Relaxed point defects in SeMg2F2 (I41/amd)

Each is one defect in a periodic cell, named by the atoms that it adds and removes. Nearby atoms may have rearranged, and its site needn't be the most stable one. Unless it was free, the lattice is the bulk crystal's, which may come from another functional.

Mg in place of one Se atom (F36Mg37Se17, charge -2), loosely relaxed in r2SCAN:
90
Lattice="12.2262 0 0 0 12.2262 0 6.1131 6.1131 10.8088" pbc="T T T"
Se 8.158 4.031 0.006
Se 8.158 8.186 0.002
Se 3.957 12.226 0.154
Se 8.383 12.225 0.392
Mg 10.274 4.042 1.433
Mg 10.275 8.183 1.43
Mg 2 4.054 1.458
Mg 6.119 4.064 1.482
Mg 1.999 8.175 1.454
Mg 6.122 8.156 1.481
Mg 1.632 12.229 1.586
Mg 6.092 12.224 1.56
Mg 10.861 12.224 1.639
F 1.944 6.114 1.869
F 6.133 6.109 1.912
F 10.338 6.112 1.879
F 6.061 2.029 1.983
F 2.037 2.076 1.967
F 10.404 2.083 1.959
F 10.395 10.143 1.958
F 2.047 10.152 1.964
F 6.062 10.194 1.984
F 1.981 4.095 3.414
F 6.18 4.069 3.43
F 10.157 4.105 3.403
F 1.977 8.133 3.411
F 10.155 8.121 3.399
F 6.184 8.152 3.429
F 2.183 12.23 3.515
F 6.079 12.225 3.515
F 10.144 12.228 3.506
Mg 14.218 6.116 3.837
Mg 6.168 6.111 3.866
Mg 10.205 6.114 3.856
Mg 10.193 10.215 3.885
Mg 14.286 10.21 3.915
Mg 10.195 14.239 3.887
Mg 14.287 14.247 3.92
Mg 6.088 10.176 3.951
Mg 6.089 14.272 3.952
Se 4.074 6.113 5.192
Se 8.183 6.108 5.394
Se 12.224 6.116 5.404
Se 8.166 10.174 5.407
Se 12.212 10.184 5.393
Se 8.168 14.279 5.406
Se 12.211 14.27 5.398
Se 4.071 10.104 5.461
Se 4.074 14.348 5.463
Mg 8.127 4.081 6.907
Mg 12.233 4.069 6.911
Mg 8.128 8.141 6.902
Mg 12.233 8.162 6.913
Mg 4.079 12.226 6.87
Mg 8.157 12.227 6.877
Mg 12.245 12.225 6.877
Mg 4.014 4.241 6.978
Mg 4.002 7.984 6.977
F 6.127 12.226 7.344
F 6.138 8.207 7.399
F 10.196 8.165 7.384
F 14.179 8.469 7.401
F 10.198 12.224 7.352
F 14.27 12.224 7.363
F 14.174 15.998 7.395
F 6.136 16.247 7.412
F 10.202 16.289 7.384
F 8.168 12.227 8.837
F 12.235 12.224 8.846
F 16.311 12.223 8.846
F 8.219 7.976 8.868
F 12.173 8.008 8.906
F 12.178 16.444 8.908
F 8.229 16.482 8.87
F 16.244 8.199 9.011
F 16.208 16.258 9.003
Mg 16.221 6.114 9.207
Mg 6.28 7.766 9.343
Mg 14.141 8.024 9.325
Mg 6.121 12.233 9.305
Mg 10.202 12.224 9.306
Mg 14.279 12.221 9.326
Mg 14.144 16.421 9.326
Mg 10.192 8.062 9.361
Mg 10.199 16.389 9.36
Mg 6.302 16.715 9.356
Se 6.156 10.061 10.665
Se 6.158 14.408 10.661
Se 10.187 10.17 10.783
Se 10.19 14.279 10.784

Mg in place of one Se atom (F36Mg37Se17, charge +3, atomic moments summing to 0.2 μB), loosely relaxed in r2SCAN:
90
Lattice="12.2262 0 0 0 12.2262 0 6.1131 6.1131 10.8088" pbc="T T T"
Se 0.032 4.069 0
Se 8.141 4.13 0.094
Se 8.143 8.102 0.079
Se 4.068 12.221 0.079
Mg 2.075 4.103 1.505
Mg 10.244 4.075 1.498
Mg 2.076 8.125 1.504
Mg 6.052 8.124 1.549
Mg 10.244 8.152 1.496
Mg 1.991 12.227 1.541
Mg 10.375 12.227 1.492
Mg 6.052 4.104 1.551
Mg 6.094 12.227 1.566
F 1.941 2.02 1.941
F 10.335 1.996 1.886
F 10.243 6.112 1.941
F 1.941 10.208 1.94
F 10.336 10.231 1.884
F 6.159 2.031 1.96
F 2.099 6.114 1.988
F 5.99 6.114 2.012
F 6.159 10.197 1.961
F 10.248 4.056 3.44
F 10.25 8.171 3.438
F 10.312 12.226 3.419
F 2.151 4.085 3.463
F 5.998 4.084 3.503
F 2.153 8.143 3.462
F 5.996 8.145 3.501
F 2.064 12.227 3.469
F 6.057 12.227 3.485
Mg 10.18 6.114 3.887
Mg 6.106 10.197 3.937
Mg 10.26 10.213 3.874
Mg 14.285 10.176 3.909
Mg 10.258 14.24 3.876
Mg 6.104 14.257 3.936
Mg 14.284 14.278 3.909
Mg 6.062 6.114 3.971
Mg 14.366 6.114 3.956
Se 8.192 10.225 5.3
Se 8.193 14.232 5.301
Se 8.127 6.121 5.406
Se 12.254 6.117 5.4
Se 4.061 10.203 5.419
Se 12.277 10.19 5.423
Se 4.059 14.247 5.42
Se 12.279 14.262 5.42
Se 4.112 6.115 5.689
Mg 11.809 4.062 6.711
Mg 11.807 8.167 6.709
Mg 8.096 4.008 6.805
Mg 8.095 8.226 6.806
Mg 8.17 12.225 6.844
Mg 4.082 12.226 6.906
Mg 12.234 12.225 6.919
Mg 4.357 8.328 6.971
Mg 4.355 16.127 6.97
F 9.995 8.251 7.346
F 6.12 12.226 7.323
F 10.216 12.227 7.35
F 9.996 16.214 7.343
F 6.254 8.64 7.441
F 14.274 12.228 7.375
F 6.253 15.822 7.433
F 14.696 7.861 7.916
F 14.687 16.597 7.911
Mg 15.535 6.112 8.434
F 12.056 8.104 8.663
F 12.054 16.34 8.665
F 16.909 7.428 8.844
F 8.159 12.223 8.815
F 16.899 17.01 8.847
F 8.136 7.799 8.853
F 12.243 12.226 8.875
F 16.32 12.224 8.87
F 8.134 16.645 8.856
Mg 10.067 8.097 9.322
Mg 6.147 12.226 9.266
Mg 10.186 12.224 9.303
Mg 14.273 12.224 9.316
Mg 10.066 16.355 9.321
Mg 6.351 8.186 9.384
Mg 6.347 16.26 9.379
Mg 13.725 8.275 9.557
Mg 13.726 16.177 9.556
Se 14.334 6.11 10.79
Se 10.189 10.145 10.77
Se 6.151 14.269 10.801
Se 10.194 14.307 10.761

Mg in place of one Se atom (F36Mg37Se17, charge +1, atomic moments summing to 0.2 μB), relaxed in r2SCAN:
90
Lattice="12.2262 0 0 0 12.2262 0 6.1131 6.1131 10.8088" pbc="T T T"
Se 4.037 8.243 0.029
Se 8.197 8.243 0.03
Se 3.888 0.149 0.09
Se 8.34 0.153 0.095
Se 12.229 4.254 0.084
Mg 12.228 1.665 0.55
Mg 6.114 12.255 1.44
Mg 2.078 4.124 1.507
Mg 6.119 4.065 1.493
Mg 10.154 4.126 1.51
Mg 1.99 8.041 1.51
Mg 10.24 8.044 1.513
Mg 6.117 8.142 1.464
Mg 1.732 11.844 1.482
Mg 10.494 11.849 1.49
F 1.563 2.077 1.843
F 10.669 2.076 1.848
F 6.117 2.044 1.933
F 6.118 6.096 1.94
F 6.118 10.21 1.878
F 2.016 6.064 1.988
F 10.22 6.066 1.991
F 1.989 10.002 2.006
F 10.24 10.004 2.01
F 2.137 3.953 3.43
F 6.112 4.034 3.443
F 10.091 3.955 3.431
F 6.113 8.139 3.415
F 2.061 12.166 3.385
F 6.114 12.215 3.403
F 10.162 12.168 3.392
F 1.993 8.028 3.494
F 10.233 8.03 3.497
Mg 6.115 10.195 3.831
Mg 6.114 6.095 3.899
Mg 14.235 14.147 3.866
Mg 6.112 14.228 3.911
Mg 10.221 14.151 3.871
Mg 10.189 6.027 3.967
Mg 14.271 6.025 3.964
Mg 10.225 10.066 3.956
Mg 14.226 10.064 3.952
Se 4.075 10.089 5.303
Se 8.151 10.09 5.307
Se 4.091 5.939 5.397
Se 8.139 5.937 5.393
Se 12.23 5.922 5.431
Se 4.071 14.138 5.432
Se 8.157 14.141 5.43
Se 12.229 14.149 5.424
Se 12.227 10.052 5.476
Mg 4.042 8.03 6.764
Mg 8.186 8.026 6.765
Mg 3.869 12.043 6.837
Mg 8.368 12.048 6.833
Mg 12.227 7.961 6.919
Mg 12.231 12.115 6.927
Mg 4.096 3.948 6.968
Mg 8.141 3.949 6.966
F 6.115 8.114 7.034
Mg 12.232 16.15 6.985
F 10.18 7.909 7.371
F 14.276 7.913 7.37
F 10.248 12.025 7.42
F 14.213 12.022 7.419
F 6.118 16.207 7.437
F 10.185 16.118 7.461
F 14.28 16.117 7.463
F 6.106 11.105 7.779
F 8.11 8.735 8.59
F 16.346 8.735 8.59
Mg 6.115 9.249 8.571
F 8.097 12.449 8.725
F 16.357 12.456 8.728
F 12.229 8.219 8.863
F 12.23 12.393 8.884
F 12.232 16.488 8.93
F 8.134 16.576 8.903
F 16.328 16.582 8.904
Mg 10.146 8.256 9.286
Mg 14.305 8.257 9.286
Mg 6.114 12.392 9.279
Mg 6.118 16.748 9.349
Mg 10.213 12.339 9.355
Mg 14.246 12.343 9.354
Mg 10.175 16.445 9.39
Mg 14.288 16.448 9.391
Se 6.114 14.471 10.749
Se 10.186 10.255 10.808
Se 14.275 10.258 10.804

Mg in place of one Se atom (F36Mg37Se17, charge -1, atomic moments summing to 0.3 μB), relaxed in r2SCAN:
90
Lattice="12.2262 0 0 0 12.2262 0 6.1131 6.1131 10.8088" pbc="T T T"
Se 8.156 4.072 0.037
Se 8.156 8.149 0.039
Se 3.957 12.224 0.148
Se 8.328 12.221 0.223
Mg 10.286 4.049 1.448
Mg 10.286 8.182 1.444
Mg 2.004 4.061 1.463
Mg 6.099 4.075 1.497
Mg 6.099 8.148 1.499
Mg 2.003 8.17 1.46
Mg 6.087 12.225 1.54
Mg 1.65 12.232 1.573
Mg 10.846 12.231 1.618
F 1.955 6.115 1.891
F 6.086 6.111 1.945
F 10.358 6.115 1.895
F 6.098 2.028 1.971
F 2.031 2.078 1.964
F 10.358 2.069 1.951
F 2.026 10.153 1.962
F 6.096 10.196 1.975
F 10.367 10.162 1.951
F 2.012 4.099 3.425
F 6.124 4.068 3.447
F 10.168 4.1 3.412
F 2.013 8.131 3.422
F 10.167 8.131 3.408
F 6.124 8.155 3.449
F 2.141 12.23 3.507
F 6.104 12.226 3.491
F 10.155 12.229 3.486
Mg 6.115 6.112 3.903
Mg 10.203 6.117 3.868
Mg 14.242 6.116 3.864
Mg 6.103 10.185 3.943
Mg 10.195 10.212 3.889
Mg 14.276 10.209 3.908
Mg 10.193 14.245 3.889
Mg 14.275 14.25 3.911
Mg 6.102 14.266 3.939
Se 4.057 6.113 5.323
Se 8.163 6.113 5.392
Se 12.224 6.118 5.408
Se 4.071 10.148 5.434
Se 8.168 10.179 5.402
Se 12.22 10.189 5.397
Se 4.072 14.303 5.434
Se 8.166 14.276 5.398
Se 12.217 14.266 5.398
Mg 4.075 4.124 6.947
Mg 8.142 4.074 6.892
Mg 12.215 4.067 6.893
Mg 4.071 8.1 6.948
Mg 8.14 8.151 6.897
Mg 12.216 8.164 6.897
Mg 4.086 12.225 6.886
Mg 8.158 12.229 6.879
Mg 12.241 12.227 6.883
F 6.124 12.227 7.348
F 10.199 8.172 7.383
F 6.134 8.264 7.425
F 14.196 8.344 7.399
F 10.201 12.228 7.353
F 14.274 12.225 7.367
F 14.187 16.114 7.39
F 6.136 16.187 7.422
F 10.202 16.285 7.377
F 8.167 12.23 8.839
F 8.228 7.947 8.862
F 12.184 8.021 8.894
F 12.239 12.228 8.85
F 16.311 12.223 8.856
F 12.183 16.423 8.894
F 8.235 16.494 8.857
F 16.188 8.139 8.967
F 16.165 16.302 8.958
Mg 16.286 6.106 9.22
Mg 6.129 12.228 9.308
Mg 10.199 12.227 9.309
Mg 14.278 12.224 9.326
Mg 14.123 16.31 9.349
Mg 6.319 7.779 9.361
Mg 10.197 8.066 9.361
Mg 14.125 8.134 9.355
Mg 10.201 16.382 9.357
Mg 6.333 16.677 9.357
Se 6.155 10.053 10.67
Se 6.154 14.405 10.666
Se 10.186 10.171 10.783
Se 10.188 14.281 10.784
